Relaxed structures from a DFT study of H at the Σ5 (210)[001] symmetric tilt grain boundary in bcc Mo

They can include metastable forms and reference structures, such as a clean host or a free molecule. Learned potentials proposed many of the starting structures, and made any amorphous part.

A periodic cell (HMo146), relaxed in r2SCAN with the first 21 atoms held:
147
Lattice="12.6031 0 0 0 7.0453 0 0 0 26.1918" pbc="T T T"
Mo 9.452 1.679 0
Mo 4.401 1.765 0.131
Mo 6.965 1.769 0.29
Mo 2.405 4.184 1.033
Mo 5.536 4.225 1.046
Mo 8.645 4.182 1.039
Mo 11.814 4.15 1.012
Mo 0.781 6.439 1.406
Mo 10.29 6.401 1.434
Mo 7.126 6.347 1.508
Mo 3.927 6.376 1.476
Mo 11.779 6.347 24.684
Mo 2.375 6.376 24.716
Mo 5.52 6.439 24.786
Mo 8.614 6.401 24.758
Mo 0.765 4.225 25.146
Mo 3.897 4.184 25.158
Mo 7.091 4.15 25.18
Mo 10.26 4.182 25.152
Mo 11.94 1.769 25.902
Mo 1.901 1.765 26.061
Mo 11.825 1.423 2.276
Mo 2.429 1.411 2.373
Mo 8.665 1.395 2.448
Mo 5.531 1.39 2.481
Mo 0.816 3.533 3.036
Mo 10.248 3.529 3.039
Mo 3.976 3.539 3.072
Mo 7.096 3.529 3.083
Mo 2.381 5.67 3.708
Mo 5.529 5.659 3.738
Mo 8.689 5.657 3.712
Mo 11.843 5.672 3.665
Mo 0.809 0.701 4.412
Mo 10.275 0.694 4.418
Mo 3.947 0.702 4.451
Mo 7.108 0.698 4.455
Mo 11.84 2.836 5.115
Mo 2.379 2.839 5.155
Mo 5.526 2.842 5.188
Mo 8.686 2.838 5.155
Mo 0.811 4.943 5.823
Mo 7.106 4.948 5.847
Mo 10.267 4.941 5.816
Mo 3.951 4.949 5.851
Mo 8.69 0.007 6.537
Mo 11.848 0.009 6.515
Mo 2.378 0.006 6.561
Mo 5.52 0.009 6.569
Mo 10.267 2.112 7.237
Mo 0.81 2.117 7.25
Mo 3.948 2.119 7.276
Mo 7.105 2.114 7.262
Mo 8.689 4.223 7.918
Mo 11.843 4.22 7.912
Mo 2.382 4.222 7.965
Mo 5.53 4.223 7.962
Mo 10.267 6.361 8.628
Mo 0.816 6.36 8.655
Mo 3.95 6.36 8.684
Mo 7.099 6.362 8.654
Mo 2.381 1.383 9.418
Mo 5.527 1.394 9.404
Mo 8.684 1.404 9.361
Mo 11.841 1.399 9.365
Mo 0.789 3.524 10.038
Mo 7.124 3.524 10.035
Mo 10.247 3.53 10.008
Mo 3.96 3.527 10.062
Mo 8.688 5.662 10.605
Mo 11.816 5.66 10.642
Mo 5.579 5.651 10.72
Mo 2.369 5.632 10.81
Mo 7.066 0.696 11.609
Mo 10.296 0.726 11.572
Mo 3.923 0.614 11.684
Mo 0.843 0.651 11.654
Mo 8.69 2.85 12.054
Mo 2.362 2.906 12.076
Mo 5.552 2.884 12.066
Mo 11.797 2.893 12.056
H 8.714 6.884 12.655
Mo 10.101 5.29 12.826
Mo 7.512 5.249 12.962
Mo 12.586 5.388 13.098
Mo 5.026 5.32 13.217
Mo 2.474 5.282 13.379
Mo 3.92 2.834 14.138
Mo 0.81 2.869 14.128
Mo 7.043 2.858 14.138
Mo 10.254 2.906 14.114
Mo 8.664 0.593 14.511
Mo 11.767 0.656 14.538
Mo 2.334 0.698 14.586
Mo 5.525 0.672 14.578
Mo 10.255 5.615 15.404
Mo 7.021 5.628 15.475
Mo 0.792 5.654 15.544
Mo 3.923 5.656 15.58
Mo 8.641 3.511 16.138
Mo 11.816 3.517 16.142
Mo 2.358 3.517 16.177
Mo 5.477 3.506 16.174
Mo 0.768 1.391 16.806
Mo 3.927 1.389 16.834
Mo 7.075 1.374 16.81
Mo 10.22 1.376 16.77
Mo 8.647 6.346 17.512
Mo 11.787 6.355 17.519
Mo 5.507 6.346 17.553
Mo 2.347 6.352 17.551
Mo 10.219 4.211 18.221
Mo 0.771 4.212 18.253
Mo 3.93 4.207 18.286
Mo 7.077 4.208 18.256
Mo 2.35 2.103 18.945
Mo 8.644 2.106 18.926
Mo 11.792 2.108 18.918
Mo 5.504 2.102 18.952
Mo 0.766 0.001 19.636
Mo 10.21 7.043 19.617
Mo 3.935 7.043 19.667
Mo 7.077 7.043 19.663
Mo 11.791 4.941 20.336
Mo 2.35 4.939 20.36
Mo 5.506 4.932 20.378
Mo 8.645 4.935 20.354
Mo 0.767 2.834 21.014
Mo 10.215 2.832 21.015
Mo 3.925 2.828 21.062
Mo 7.072 2.83 21.069
Mo 11.792 0.693 21.73
Mo 2.355 0.691 21.755
Mo 5.503 0.693 21.786
Mo 8.638 0.693 21.759
Mo 0.771 5.653 22.46
Mo 3.928 5.661 22.5
Mo 7.073 5.669 22.52
Mo 10.217 5.657 22.464
Mo 2.329 3.53 23.13
Mo 8.663 3.53 23.141
Mo 11.81 3.527 23.104
Mo 5.494 3.526 23.162
Mo 0.767 1.385 23.713
Mo 10.237 1.395 23.739
Mo 3.874 1.404 23.826
Mo 7.085 1.421 23.914

A periodic cell (HMo146), relaxed in r2SCAN with the first 21 atoms held:
147
Lattice="12.6031 0 0 0 7.0453 0 0 0 26.1918" pbc="T T T"
Mo 9.452 1.679 0
Mo 4.401 1.765 0.131
Mo 6.965 1.769 0.29
Mo 2.405 4.184 1.033
Mo 5.536 4.225 1.046
Mo 8.645 4.182 1.039
Mo 11.814 4.15 1.012
Mo 0.781 6.439 1.406
Mo 10.29 6.401 1.434
Mo 7.126 6.347 1.508
Mo 3.927 6.376 1.476
Mo 11.779 6.347 24.684
Mo 2.375 6.376 24.716
Mo 5.52 6.439 24.786
Mo 8.614 6.401 24.758
Mo 0.765 4.225 25.146
Mo 3.897 4.184 25.158
Mo 7.091 4.15 25.18
Mo 10.26 4.182 25.152
Mo 11.94 1.769 25.902
Mo 1.901 1.765 26.061
Mo 11.811 1.424 2.28
Mo 2.422 1.41 2.365
Mo 5.529 1.39 2.482
Mo 8.659 1.396 2.454
Mo 0.806 3.529 3.027
Mo 10.238 3.532 3.048
Mo 3.972 3.537 3.064
Mo 7.092 3.532 3.089
Mo 2.37 5.667 3.691
Mo 5.525 5.659 3.737
Mo 8.678 5.659 3.73
Mo 11.825 5.672 3.666
Mo 0.789 0.699 4.401
Mo 3.94 0.699 4.439
Mo 10.255 0.697 4.429
Mo 7.101 0.699 4.466
Mo 2.364 2.838 5.128
Mo 11.817 2.838 5.116
Mo 5.521 2.842 5.188
Mo 8.671 2.837 5.182
Mo 0.787 4.943 5.808
Mo 3.942 4.947 5.836
Mo 10.243 4.943 5.831
Mo 7.097 4.948 5.862
Mo 2.359 0.008 6.522
Mo 11.81 0.01 6.515
Mo 5.519 0.009 6.569
Mo 8.671 0.005 6.578
Mo 0.781 2.114 7.231
Mo 3.936 2.115 7.255
Mo 7.092 2.117 7.282
Mo 10.237 2.118 7.259
Mo 2.357 4.222 7.906
Mo 11.81 4.223 7.913
Mo 5.515 4.222 7.962
Mo 8.665 4.221 7.977
Mo 0.775 6.361 8.622
Mo 3.94 6.361 8.648
Mo 7.09 6.36 8.69
Mo 10.227 6.362 8.662
Mo 2.353 1.403 9.353
Mo 5.509 1.392 9.403
Mo 8.658 1.385 9.427
Mo 11.803 1.4 9.364
Mo 0.786 3.529 10.005
Mo 3.907 3.523 10.03
Mo 10.245 3.526 10.045
Mo 7.072 3.527 10.066
Mo 2.348 5.661 10.599
Mo 11.826 5.663 10.646
Mo 5.458 5.647 10.72
Mo 8.67 5.632 10.814
Mo 0.737 0.726 11.566
Mo 3.963 0.695 11.604
Mo 7.105 0.612 11.688
Mo 10.187 0.646 11.658
Mo 2.341 2.851 12.052
Mo 5.477 2.882 12.064
Mo 8.667 2.905 12.082
Mo 11.835 2.889 12.055
H 2.31 6.883 12.655
Mo 0.933 5.286 12.827
Mo 3.518 5.257 12.957
Mo 11.05 5.371 13.102
Mo 6.003 5.318 13.219
Mo 8.553 5.281 13.384
Mo 7.1 2.833 14.139
Mo 0.762 2.899 14.113
Mo 3.977 2.863 14.133
Mo 10.208 2.862 14.134
Mo 2.349 0.594 14.504
Mo 11.848 0.651 14.538
Mo 5.489 0.672 14.58
Mo 8.678 0.695 14.595
Mo 0.757 5.614 15.401
Mo 3.994 5.628 15.473
Mo 10.219 5.65 15.549
Mo 7.092 5.655 15.583
Mo 2.367 3.513 16.129
Mo 11.793 3.514 16.143
Mo 5.532 3.506 16.174
Mo 8.649 3.514 16.184
Mo 0.784 1.376 16.765
Mo 3.935 1.376 16.803
Mo 7.081 1.387 16.84
Mo 10.236 1.387 16.815
Mo 2.359 6.348 17.503
Mo 11.82 6.352 17.519
Mo 5.503 6.346 17.554
Mo 8.659 6.349 17.561
Mo 0.787 4.209 18.213
Mo 3.934 4.209 18.247
Mo 7.081 4.206 18.296
Mo 10.234 4.21 18.261
Mo 2.357 2.107 18.915
Mo 11.808 2.105 18.92
Mo 5.503 2.101 18.951
Mo 8.652 2.1 18.955
Mo 0.787 7.043 19.608
Mo 3.93 7.042 19.646
Mo 10.231 7.043 19.646
Mo 7.072 7.042 19.685
Mo 2.358 4.939 20.341
Mo 11.81 4.939 20.337
Mo 5.502 4.931 20.378
Mo 8.653 4.934 20.374
Mo 0.779 2.833 20.998
Mo 3.925 2.829 21.046
Mo 10.226 2.83 21.032
Mo 7.072 2.828 21.085
Mo 2.358 0.695 21.741
Mo 11.804 0.692 21.73
Mo 5.5 0.692 21.786
Mo 8.64 0.688 21.774
Mo 0.779 5.654 22.449
Mo 3.926 5.662 22.489
Mo 7.072 5.665 22.53
Mo 10.226 5.653 22.475
Mo 2.332 3.535 23.12
Mo 11.817 3.525 23.105
Mo 5.491 3.525 23.162
Mo 8.665 3.524 23.153
Mo 0.772 1.385 23.71
Mo 10.243 1.393 23.742
Mo 3.872 1.406 23.82
Mo 7.081 1.42 23.918

A periodic cell (HMo146), relaxed in r2SCAN with the first 21 atoms held:
147
Lattice="12.6031 0 0 0 7.0453 0 0 0 26.1918" pbc="T T T"
Mo 9.452 1.679 0
Mo 4.401 1.765 0.131
Mo 6.965 1.769 0.29
Mo 2.405 4.184 1.033
Mo 5.536 4.225 1.046
Mo 8.645 4.182 1.039
Mo 11.814 4.15 1.012
Mo 0.781 6.439 1.406
Mo 10.29 6.401 1.434
Mo 7.126 6.347 1.508
Mo 3.927 6.376 1.476
Mo 11.779 6.347 24.684
Mo 2.375 6.376 24.716
Mo 5.52 6.439 24.786
Mo 8.614 6.401 24.758
Mo 0.765 4.225 25.146
Mo 3.897 4.184 25.158
Mo 7.091 4.15 25.18
Mo 10.26 4.182 25.152
Mo 11.94 1.769 25.902
Mo 1.901 1.765 26.061
Mo 11.821 1.423 2.275
Mo 2.432 1.412 2.368
Mo 5.534 1.392 2.483
Mo 8.664 1.398 2.452
Mo 0.816 3.531 3.026
Mo 10.244 3.532 3.041
Mo 3.979 3.541 3.069
Mo 7.098 3.534 3.089
Mo 2.384 5.671 3.695
Mo 5.534 5.663 3.743
Mo 8.686 5.662 3.722
Mo 11.839 5.673 3.659
Mo 0.805 0.702 4.399
Mo 3.953 0.705 4.446
Mo 10.268 0.698 4.42
Mo 7.109 0.703 4.466
Mo 2.382 2.842 5.134
Mo 11.834 2.84 5.106
Mo 5.532 2.847 5.196
Mo 8.682 2.841 5.169
Mo 0.809 4.946 5.805
Mo 10.259 4.945 5.818
Mo 3.959 4.953 5.843
Mo 7.109 4.953 5.862
Mo 2.384 0.014 6.53
Mo 11.834 0.012 6.503
Mo 5.532 0.014 6.585
Mo 8.684 0.011 6.559
Mo 0.806 2.119 7.226
Mo 10.257 2.117 7.245
Mo 3.957 2.125 7.267
Mo 7.106 2.123 7.282
Mo 2.384 4.229 7.92
Mo 11.835 4.225 7.892
Mo 5.536 4.229 7.984
Mo 8.684 4.227 7.951
Mo 0.806 6.364 8.615
Mo 10.253 6.364 8.639
Mo 3.967 6.369 8.667
Mo 7.105 6.367 8.689
Mo 11.831 1.409 9.342
Mo 2.383 1.408 9.364
Mo 5.534 1.394 9.431
Mo 8.681 1.4 9.392
Mo 0.789 3.538 9.998
Mo 10.276 3.528 10.024
Mo 3.939 3.537 10.052
Mo 7.114 3.534 10.066
Mo 2.359 5.668 10.642
Mo 11.833 5.68 10.604
Mo 8.729 5.657 10.713
Mo 5.527 5.64 10.822
Mo 0.823 0.711 11.526
Mo 10.223 0.687 11.606
Mo 7.079 0.622 11.691
Mo 3.991 0.652 11.655
Mo 2.353 2.902 12.045
Mo 11.828 2.861 12.039
Mo 5.511 2.91 12.082
Mo 8.707 2.877 12.062
Mo 0.635 5.287 12.807
Mo 10.671 5.299 12.951
Mo 3.127 5.379 13.101
Mo 8.176 5.304 13.21
Mo 5.616 5.287 13.391
H 0.765 1.024 13.501
Mo 7.067 2.829 14.139
Mo 0.801 2.946 14.113
Mo 3.959 2.873 14.135
Mo 10.201 2.875 14.129
Mo 11.791 0.593 14.53
Mo 2.336 0.64 14.566
Mo 5.481 0.701 14.602
Mo 8.678 0.668 14.565
Mo 0.791 5.607 15.401
Mo 10.17 5.63 15.465
Mo 3.942 5.65 15.557
Mo 7.07 5.657 15.579
Mo 2.365 3.517 16.149
Mo 11.789 3.515 16.132
Mo 5.506 3.515 16.189
Mo 8.625 3.506 16.167
Mo 0.766 1.381 16.77
Mo 3.92 1.389 16.828
Mo 7.07 1.39 16.839
Mo 10.22 1.378 16.797
Mo 8.652 6.348 17.546
Mo 11.798 6.347 17.507
Mo 2.337 6.352 17.531
Mo 5.497 6.348 17.567
Mo 0.771 4.213 18.216
Mo 10.221 4.211 18.237
Mo 3.924 4.213 18.276
Mo 7.072 4.207 18.296
Mo 2.346 2.11 18.927
Mo 8.644 2.102 18.945
Mo 11.793 2.108 18.913
Mo 5.496 2.102 18.963
Mo 0.769 -0.001 19.608
Mo 10.219 7.043 19.632
Mo 3.919 0 19.664
Mo 7.071 7.044 19.685
Mo 11.797 4.94 20.333
Mo 2.346 4.941 20.352
Mo 5.498 4.934 20.384
Mo 8.647 4.934 20.369
Mo 0.767 2.833 21
Mo 10.219 2.832 21.021
Mo 3.918 2.831 21.057
Mo 7.068 2.828 21.085
Mo 2.349 0.695 21.748
Mo 11.796 0.694 21.727
Mo 5.497 0.692 21.791
Mo 8.636 0.69 21.77
Mo 0.77 5.654 22.45
Mo 3.921 5.661 22.496
Mo 7.069 5.666 22.53
Mo 10.22 5.655 22.47
Mo 2.326 3.533 23.125
Mo 11.811 3.527 23.103
Mo 5.489 3.524 23.167
Mo 8.663 3.527 23.15
Mo 0.766 1.384 23.712
Mo 10.24 1.395 23.74
Mo 3.869 1.406 23.823
Mo 7.081 1.42 23.918

A slab (Mo145), relaxed in r2SCAN with the first 21 atoms held:
145
Lattice="12.6031 0 0 0 7.0453 0 0 0 38.36" pbc="T T F"
Mo 2.376 6.385 17.697
Mo 5.518 6.445 17.735
Mo 8.611 6.407 17.716
Mo 11.773 6.369 17.674
Mo 0.765 4.234 18.107
Mo 3.894 4.19 18.112
Mo 7.087 4.167 18.13
Mo 10.257 4.192 18.113
Mo 11.947 1.785 18.876
Mo 1.913 1.766 19.008
Mo 9.458 1.677 19.154
Mo 4.397 1.759 19.28
Mo 6.964 1.787 19.431
Mo 2.398 4.194 20.187
Mo 5.528 4.236 20.19
Mo 8.638 4.196 20.187
Mo 11.805 4.175 20.171
Mo 0.776 6.447 20.563
Mo 3.916 6.391 20.597
Mo 7.118 6.372 20.633
Mo 10.282 6.41 20.575
Mo 5.498 4.851 6.521
Mo 3.957 2.844 7.117
Mo 7.033 2.841 7.117
Mo 0.785 2.715 7.157
Mo 10.197 2.712 7.159
Mo 2.336 0.765 7.728
Mo 5.494 0.831 7.701
Mo 8.65 0.764 7.735
Mo 11.794 0.805 7.704
Mo 3.943 5.636 8.331
Mo 7.046 5.633 8.334
Mo 0.787 5.737 8.409
Mo 10.199 5.735 8.413
Mo 11.794 3.549 9.029
Mo 5.494 3.534 9.128
Mo 2.336 3.559 9.05
Mo 8.651 3.558 9.057
Mo 0.76 1.422 9.798
Mo 3.909 1.411 9.786
Mo 7.079 1.41 9.791
Mo 10.224 1.421 9.805
Mo 11.794 6.35 10.443
Mo 8.652 6.349 10.486
Mo 2.334 6.351 10.477
Mo 5.495 6.35 10.469
Mo 0.763 4.238 11.174
Mo 3.913 4.246 11.199
Mo 7.075 4.244 11.207
Mo 10.221 4.237 11.182
Mo 2.348 2.135 11.894
Mo 5.495 2.124 11.917
Mo 8.639 2.134 11.901
Mo 11.793 2.125 11.892
Mo 0.772 0.014 12.583
Mo 3.924 0.02 12.61
Mo 7.068 0.021 12.626
Mo 10.209 0.014 12.591
Mo 2.347 4.963 13.309
Mo 5.495 4.961 13.316
Mo 8.638 4.957 13.321
Mo 11.793 4.968 13.288
Mo 0.77 2.857 13.964
Mo 3.921 2.854 14.004
Mo 7.067 2.853 14.026
Mo 10.214 2.853 13.981
Mo 2.351 0.713 14.708
Mo 5.497 0.711 14.735
Mo 8.632 0.711 14.723
Mo 11.793 0.713 14.703
Mo 0.769 5.673 15.416
Mo 3.923 5.681 15.447
Mo 10.214 5.675 15.427
Mo 7.066 5.687 15.474
Mo 5.488 3.549 16.103
Mo 8.659 3.547 16.102
Mo 2.324 3.553 16.083
Mo 11.807 3.552 16.069
Mo 0.765 1.404 16.67
Mo 10.238 1.411 16.701
Mo 3.876 1.421 16.773
Mo 7.082 1.435 16.866
Mo 11.807 1.434 21.443
Mo 2.417 1.421 21.523
Mo 5.529 1.408 21.633
Mo 8.655 1.414 21.605
Mo 0.802 3.541 22.18
Mo 7.088 3.548 22.226
Mo 3.967 3.555 22.212
Mo 10.234 3.55 22.195
Mo 11.829 5.686 22.835
Mo 2.368 5.681 22.859
Mo 5.521 5.676 22.888
Mo 8.68 5.677 22.877
Mo 0.795 0.71 23.563
Mo 3.939 0.711 23.581
Mo 7.102 0.713 23.604
Mo 10.263 0.708 23.569
Mo 2.37 2.854 24.297
Mo 5.523 2.862 24.341
Mo 8.68 2.858 24.326
Mo 11.828 2.853 24.278
Mo 0.795 4.946 24.959
Mo 3.942 4.962 24.992
Mo 7.101 4.96 24.993
Mo 10.257 4.957 24.981
Mo 2.364 0.027 25.695
Mo 5.522 0.024 25.722
Mo 8.683 0.023 25.714
Mo 11.832 0.027 25.68
Mo 0.797 2.132 26.387
Mo 3.942 2.122 26.401
Mo 7.101 2.13 26.417
Mo 10.257 2.121 26.395
Mo 2.372 4.252 27.099
Mo 5.529 4.252 27.125
Mo 8.672 4.251 27.118
Mo 11.826 4.251 27.092
Mo 0.796 6.345 27.771
Mo 3.958 6.349 27.829
Mo 7.101 6.344 27.824
Mo 10.242 6.348 27.822
Mo 2.376 1.406 28.536
Mo 5.536 1.423 28.535
Mo 8.666 1.422 28.53
Mo 11.823 1.405 28.531
Mo 0.798 3.53 29.182
Mo 3.951 3.524 29.197
Mo 10.249 3.524 29.192
Mo 7.1 3.567 29.246
Mo 2.379 5.653 29.972
Mo 5.527 5.697 29.957
Mo 8.673 5.696 29.953
Mo 11.821 5.652 29.968
Mo 0.798 0.768 30.572
Mo 3.968 0.802 30.61
Mo 7.1 0.764 30.575
Mo 10.232 0.801 30.604
Mo 5.474 2.871 31.192
Mo 8.727 2.87 31.189
Mo 2.352 2.882 31.272
Mo 11.847 2.879 31.269
Mo 3.91 4.89 31.801
Mo 10.291 4.891 31.797
Mo 0.796 4.774 31.854

A slab (Mo145), relaxed in r2SCAN with the first 21 atoms held:
145
Lattice="12.6031 0 0 0 7.0453 0 0 0 38.36" pbc="T T F"
Mo 2.376 6.385 17.697
Mo 5.518 6.445 17.735
Mo 8.611 6.407 17.716
Mo 11.773 6.369 17.674
Mo 0.765 4.234 18.107
Mo 3.894 4.19 18.112
Mo 7.087 4.167 18.13
Mo 10.257 4.192 18.113
Mo 11.947 1.785 18.876
Mo 1.913 1.766 19.008
Mo 9.458 1.677 19.154
Mo 4.397 1.759 19.28
Mo 6.964 1.787 19.431
Mo 2.398 4.194 20.187
Mo 5.528 4.236 20.19
Mo 8.638 4.196 20.187
Mo 11.805 4.175 20.171
Mo 0.776 6.447 20.563
Mo 3.916 6.391 20.597
Mo 7.118 6.372 20.633
Mo 10.282 6.41 20.575
Mo 5.482 4.864 6.5
Mo 8.652 4.862 6.497
Mo 0.769 2.694 7.138
Mo 3.973 2.867 7.112
Mo 7.068 2.872 7.06
Mo 10.163 2.869 7.109
Mo 2.329 0.794 7.702
Mo 5.487 0.788 7.721
Mo 8.651 0.787 7.716
Mo 11.81 0.795 7.699
Mo 7.068 5.64 8.319
Mo 3.934 5.659 8.335
Mo 10.203 5.66 8.33
Mo 0.768 5.751 8.42
Mo 2.342 3.554 9.048
Mo 11.797 3.556 9.044
Mo 5.494 3.532 9.12
Mo 8.643 3.531 9.116
Mo 0.768 1.429 9.794
Mo 3.905 1.418 9.777
Mo 7.068 1.399 9.781
Mo 10.233 1.418 9.771
Mo 2.332 6.351 10.459
Mo 5.48 6.351 10.502
Mo 8.657 6.351 10.497
Mo 11.807 6.351 10.455
Mo 0.768 4.242 11.176
Mo 3.913 4.25 11.189
Mo 7.068 4.252 11.215
Mo 10.225 4.25 11.179
Mo 2.347 2.13 11.891
Mo 5.498 2.13 11.914
Mo 8.637 2.129 11.91
Mo 11.792 2.129 11.885
Mo 0.771 0.019 12.574
Mo 3.927 0.022 12.603
Mo 7.066 0.028 12.628
Mo 10.209 0.022 12.59
Mo 2.347 4.965 13.305
Mo 5.497 4.955 13.329
Mo 8.638 4.956 13.322
Mo 11.793 4.965 13.295
Mo 0.768 2.858 13.96
Mo 3.921 2.856 13.998
Mo 7.067 2.851 14.026
Mo 10.215 2.858 13.978
Mo 2.351 0.714 14.714
Mo 5.496 0.712 14.736
Mo 8.633 0.709 14.724
Mo 11.792 0.713 14.699
Mo 0.769 5.676 15.411
Mo 3.924 5.682 15.441
Mo 10.214 5.676 15.427
Mo 7.066 5.686 15.47
Mo 5.486 3.546 16.11
Mo 8.66 3.547 16.102
Mo 2.324 3.556 16.085
Mo 11.808 3.551 16.071
Mo 0.764 1.407 16.666
Mo 10.239 1.412 16.7
Mo 3.875 1.422 16.769
Mo 7.082 1.433 16.865
Mo 11.809 1.437 21.443
Mo 2.417 1.424 21.524
Mo 5.529 1.41 21.631
Mo 8.657 1.416 21.604
Mo 0.803 3.545 22.181
Mo 7.088 3.549 22.227
Mo 3.966 3.561 22.218
Mo 10.236 3.556 22.202
Mo 11.829 5.689 22.836
Mo 2.369 5.684 22.86
Mo 5.522 5.678 22.886
Mo 8.679 5.679 22.875
Mo 0.795 0.716 23.565
Mo 3.94 0.712 23.58
Mo 7.102 0.716 23.61
Mo 10.263 0.71 23.567
Mo 2.37 2.857 24.298
Mo 5.525 2.864 24.338
Mo 8.678 2.86 24.324
Mo 11.829 2.856 24.28
Mo 0.795 4.953 24.959
Mo 3.944 4.972 25.004
Mo 7.102 4.961 24.991
Mo 10.256 4.967 24.994
Mo 2.364 0.026 25.696
Mo 5.525 0.027 25.719
Mo 8.681 0.025 25.712
Mo 11.833 0.026 25.681
Mo 0.797 2.141 26.397
Mo 3.944 2.119 26.396
Mo 7.102 2.141 26.417
Mo 10.256 2.118 26.389
Mo 2.368 4.253 27.104
Mo 5.527 4.255 27.122
Mo 8.676 4.255 27.115
Mo 11.83 4.251 27.096
Mo 0.797 6.35 27.78
Mo 7.101 6.354 27.802
Mo 10.254 6.357 27.849
Mo 3.946 6.358 27.857
Mo 2.365 1.418 28.521
Mo 5.532 1.421 28.535
Mo 8.671 1.42 28.529
Mo 11.835 1.417 28.516
Mo 3.948 3.531 29.179
Mo 10.252 3.53 29.174
Mo 0.799 3.574 29.224
Mo 7.101 3.578 29.241
Mo 2.381 5.665 29.964
Mo 5.514 5.672 29.972
Mo 8.688 5.671 29.968
Mo 11.82 5.664 29.96
Mo 0.798 0.764 30.543
Mo 7.1 0.765 30.559
Mo 3.947 0.861 30.632
Mo 10.253 0.861 30.627
Mo 2.389 2.845 31.202
Mo 8.7 2.85 31.203
Mo 11.811 2.844 31.199
Mo 5.501 2.851 31.207
Mo 3.941 4.857 31.766
Mo 10.26 4.858 31.761

A slab (HMo146), relaxed in r2SCAN with the first 21 atoms held:
147
Lattice="12.6031 0 0 0 7.0453 0 0 0 38.36" pbc="T T F"
Mo 2.376 6.385 17.696
Mo 5.518 6.445 17.735
Mo 8.611 6.407 17.716
Mo 11.773 6.369 17.674
Mo 0.765 4.234 18.107
Mo 3.894 4.19 18.112
Mo 7.087 4.167 18.13
Mo 10.257 4.192 18.113
Mo 11.947 1.785 18.876
Mo 1.913 1.766 19.008
Mo 9.458 1.677 19.153
Mo 4.397 1.759 19.28
Mo 6.964 1.787 19.431
Mo 2.398 4.194 20.187
Mo 5.528 4.236 20.19
Mo 8.638 4.195 20.188
Mo 11.805 4.174 20.171
Mo 0.776 6.447 20.563
Mo 3.915 6.391 20.597
Mo 7.118 6.372 20.633
Mo 10.282 6.41 20.575
Mo 5.481 4.864 6.5
Mo 8.65 4.862 6.497
Mo 0.768 2.693 7.139
Mo 3.972 2.866 7.113
Mo 7.067 2.87 7.06
Mo 10.162 2.868 7.109
Mo 2.328 0.793 7.702
Mo 5.485 0.787 7.721
Mo 8.65 0.786 7.716
Mo 11.809 0.794 7.699
Mo 7.067 5.639 8.32
Mo 3.933 5.658 8.335
Mo 10.202 5.659 8.33
Mo 0.767 5.75 8.42
Mo 2.341 3.553 9.048
Mo 11.796 3.555 9.044
Mo 5.493 3.531 9.12
Mo 8.642 3.53 9.116
Mo 0.767 1.428 9.794
Mo 3.904 1.417 9.777
Mo 7.067 1.399 9.782
Mo 10.232 1.417 9.771
Mo 2.331 6.35 10.459
Mo 5.479 6.35 10.503
Mo 8.655 6.35 10.497
Mo 11.806 6.35 10.455
Mo 0.767 4.241 11.176
Mo 3.911 4.249 11.189
Mo 10.224 4.249 11.18
Mo 7.067 4.251 11.216
Mo 2.346 2.129 11.891
Mo 5.497 2.129 11.915
Mo 8.637 2.128 11.91
Mo 11.791 2.128 11.886
Mo 0.77 0.018 12.575
Mo 3.926 0.021 12.603
Mo 7.065 0.027 12.628
Mo 10.208 0.021 12.59
Mo 2.346 4.964 13.306
Mo 5.496 4.954 13.329
Mo 8.637 4.955 13.322
Mo 11.792 4.964 13.296
Mo 0.768 2.857 13.96
Mo 3.921 2.855 13.999
Mo 7.066 2.85 14.027
Mo 10.214 2.857 13.978
Mo 2.351 0.713 14.714
Mo 5.496 0.711 14.736
Mo 8.633 0.708 14.724
Mo 11.792 0.713 14.699
Mo 0.769 5.676 15.411
Mo 3.923 5.681 15.441
Mo 10.214 5.675 15.427
Mo 7.065 5.686 15.47
Mo 5.486 3.545 16.111
Mo 8.66 3.547 16.103
Mo 2.324 3.555 16.086
Mo 11.808 3.551 16.071
Mo 0.764 1.407 16.667
Mo 10.239 1.411 16.7
Mo 3.874 1.421 16.77
Mo 7.082 1.432 16.866
Mo 11.808 1.435 21.444
Mo 2.417 1.422 21.524
Mo 5.529 1.409 21.634
Mo 8.655 1.414 21.606
Mo 0.802 3.542 22.179
Mo 7.088 3.549 22.227
Mo 3.967 3.556 22.212
Mo 10.234 3.551 22.195
Mo 11.829 5.687 22.836
Mo 2.368 5.682 22.859
Mo 5.522 5.677 22.888
Mo 8.68 5.678 22.878
Mo 0.795 0.711 23.562
Mo 3.939 0.712 23.582
Mo 7.102 0.714 23.605
Mo 10.262 0.709 23.569
Mo 2.37 2.856 24.297
Mo 5.523 2.863 24.342
Mo 8.679 2.858 24.327
Mo 11.828 2.854 24.279
Mo 0.795 4.949 24.957
Mo 3.943 4.963 24.991
Mo 7.101 4.961 24.993
Mo 10.256 4.958 24.981
Mo 2.365 0.029 25.694
Mo 5.522 0.028 25.726
Mo 8.681 0.026 25.719
Mo 11.83 0.029 25.68
Mo 0.796 2.133 26.384
Mo 3.943 2.123 26.401
Mo 7.101 2.131 26.421
Mo 10.256 2.122 26.394
Mo 2.372 4.253 27.098
Mo 5.529 4.255 27.125
Mo 8.672 4.254 27.119
Mo 11.825 4.252 27.091
Mo 0.796 6.347 27.774
Mo 7.1 6.35 27.829
Mo 3.96 6.352 27.828
Mo 10.239 6.35 27.821
Mo 2.377 1.409 28.534
Mo 5.537 1.426 28.55
Mo 8.664 1.425 28.545
Mo 11.821 1.408 28.529
Mo 0.798 3.533 29.18
Mo 3.94 3.535 29.185
Mo 10.258 3.534 29.18
Mo 7.1 3.575 29.24
Mo 2.379 5.654 29.97
Mo 5.527 5.693 29.961
Mo 8.672 5.692 29.957
Mo 11.819 5.652 29.966
Mo 7.1 0.744 30.588
Mo 0.797 0.763 30.568
Mo 3.964 0.806 30.606
Mo 10.234 0.805 30.601
Mo 5.45 2.885 31.233
Mo 8.75 2.883 31.23
Mo 2.354 2.882 31.264
Mo 11.843 2.88 31.261
Mo 0.795 4.783 31.85
Mo 3.919 4.866 31.811
Mo 10.28 4.867 31.807
H 7.1 2.07 32.074
